Relaxed crystal structures

SrH2 (P63/mmc), relaxed in HSE06:
{"group": "P6_3/mmc", "cell": {"a": 4.102, "c": 5.704}, "sites": [["Sr", "2c", "1/3", "2/3", 0.25], ["H", "2a", 0, 0, 0], ["H", "2d", "1/3", "2/3", 0.75]]}

SrH2 (Fm-3m), relaxed in HSE06:
{"group": "Fm-3m", "cell": {"a": 5.858}, "sites": [["Sr", "4a", 0, 0, 0], ["H", "8c", 0.25, 0.25, 0.25]]}

SrH2 (P4/nmm), relaxed in HSE06:
{"group": "P4/nmm", "origin": 2, "cell": {"a": 3.817, "c": 6.25}, "sites": [["Sr", "2c", 0.25, 0.25, 0.2333], ["H", "2a", 0.75, 0.25, 0], ["H", "2c", 0.25, 0.25, 0.6405]]}

SrAuH (P4/nmm), relaxed in HSE06:
{"group": "P4/nmm", "origin": 2, "cell": {"a": 3.972, "c": 7.867}, "sites": [["Sr", "2c", 0.25, 0.25, 0.1812], ["H", "2a", 0.75, 0.25, 0], ["Au", "2c", 0.25, 0.25, 0.5871]]}

SrH2 (P42/mnm), relaxed in HSE06:
{"group": "P4_2/mnm", "cell": {"a": 5.48, "c": 3.972}, "sites": [["Sr", "2a", 0, 0, 0], ["H", "4f", 0.3134, 0.3134, 0]]}

Sr2AuH3 (P-3m1), relaxed in HSE06:
{"group": "P-3m1", "cell": {"a": 4.168, "c": 7.368}, "sites": [["Sr", "2d", "1/3", "2/3", 0.3133], ["Au", "1a", 0, 0, 0], ["H", "1b", 0, 0, 0.5], ["H", "2d", "1/3", "2/3", 0.6527]]}

SrH2 (I4/mmm), relaxed in HSE06:
{"group": "I4/mmm", "cell": {"a": 3.388, "c": 7.158}, "sites": [["Sr", "2a", 0, 0, 0], ["H", "4e", 0, 0, 0.346]]}
